Relaxed surfaces of Ti2NbSn (Cmcm)

Miller indices refer to the conventional cell with roughly a = 6.3 Å, b = 9.7 Å, c = 4.7 Å. A slab's termination, or an adsorbate's site, needn't be the most stable one. Unless it was free, the lattice is the bulk crystal's, which may come from another functional.

A (110) slab (6 Nb, 6 Sn and 12 Ti atoms), relaxed in r2SCAN:
24
Lattice="4.7409 0 0 0 5.7788 0 0 0 28.9825" pbc="T T F"
Sn 3.556 2.967 7.38
Ti 3.556 0.06 7.478
Ti 1.185 1.702 8.423
Nb 1.185 4.771 8.583
Nb 3.556 1.114 9.922
Ti 3.556 4.139 9.991
Sn 1.185 2.813 11.031
Ti 1.185 0.001 11.127
Ti 3.556 2.437 12.628
Sn 3.556 5.392 12.694
Ti 1.185 4.091 13.701
Nb 1.185 1.332 13.791
Nb 3.556 3.492 15.191
Ti 3.556 0.733 15.282
Sn 1.185 5.21 16.289
Ti 1.185 2.386 16.355
Ti 3.556 4.823 17.856
Sn 3.556 2.01 17.951
Ti 1.185 0.685 18.992
Nb 1.185 3.709 19.06
Nb 3.556 0.053 20.399
Ti 3.556 3.121 20.56
Ti 1.185 4.763 21.504
Sn 1.185 1.856 21.602

A (010) slab (6 Nb, 6 Sn and 12 Ti atoms), relaxed in r2SCAN:
24
Lattice="4.7409 0 0 0 6.2381 0 0 0 27.5719" pbc="T T F"
Sn 1.185 0 7.234
Nb 1.185 3.119 7.691
Ti 3.556 1.55 7.984
Ti 3.556 4.688 7.984
Ti 1.185 1.543 9.904
Ti 1.185 4.695 9.904
Nb 3.556 3.119 10.214
Sn 3.556 0 10.451
Sn 1.185 3.119 12.254
Nb 1.185 0 12.497
Ti 3.556 1.567 12.798
Ti 3.556 4.671 12.798
Ti 1.185 1.567 14.774
Ti 1.185 4.671 14.774
Nb 3.556 0 15.075
Sn 3.556 3.119 15.318
Sn 1.185 0 17.121
Nb 1.185 3.119 17.358
Ti 3.556 1.543 17.668
Ti 3.556 4.695 17.668
Ti 1.185 1.55 19.588
Ti 1.185 4.688 19.588
Nb 3.556 3.119 19.88
Sn 3.556 0 20.338

A (001) slab (6 Nb, 6 Sn and 12 Ti atoms), relaxed in r2SCAN:
24
Lattice="5.7788 0 0 -2.4119 5.2514 0 0 0 26.6322" pbc="T T F"
Sn 2.872 1.864 7.125
Ti -0.048 1.851 7.503
Ti 1.665 4.522 7.503
Nb -1.37 4.583 7.495
Ti 1.671 0.812 9.7
Ti 3.327 3.394 9.7
Nb 4.676 0.707 9.773
Sn 0.368 3.469 9.806
Ti -0.013 1.84 12.146
Sn 2.94 1.82 12.11
Ti 1.689 4.495 12.146
Nb -1.328 4.557 12.143
Nb 4.695 0.695 14.49
Ti 1.677 0.757 14.486
Sn 0.427 3.431 14.522
Ti 3.38 3.411 14.486
Sn 2.999 1.782 16.826
Ti 0.04 1.857 16.932
Ti 1.696 4.44 16.932
Nb -1.309 4.544 16.859
Ti 1.702 0.729 19.13
Nb 4.737 0.668 19.137
Ti 3.415 3.401 19.13
Sn 0.495 3.388 19.507

A (130) slab (8 Nb, 8 Sn and 16 Ti atoms), relaxed in r2SCAN:
32
Lattice="4.7409 0 0 0 10.5462 0 0 0 26.6082" pbc="T T F"
Ti 3.556 0.774 7.591
Nb 1.185 10.035 8.182
Sn 3.556 3.435 8.82
Sn 1.185 7.056 8.916
Ti 3.556 8.716 8.936
Ti 1.185 1.917 9.204
Nb 3.556 0.598 10.228
Ti 3.556 5.987 10.194
Nb 1.185 4.456 10.629
Ti 1.185 9.615 10.705
Ti 3.556 3.196 11.649
Sn 3.556 8.458 11.83
Sn 1.185 1.57 11.995
Ti 1.185 6.807 11.951
Nb 3.556 5.592 12.953
Ti 3.556 0.401 13.122
Ti 1.185 4.087 13.486
Nb 1.185 9.443 13.655
Sn 3.556 2.919 14.613
Ti 3.556 8.227 14.657
Sn 1.185 6.577 14.779
Ti 1.185 1.292 14.959
Ti 3.556 5.419 15.903
Nb 3.556 0.033 15.98
Nb 1.185 3.891 16.38
Ti 1.185 9.048 16.414
Ti 3.556 2.571 17.404
Ti 1.185 6.318 17.673
Sn 3.556 7.978 17.692
Sn 1.185 1.053 17.788
Nb 3.556 4.999 18.426
Ti 1.185 3.715 19.017
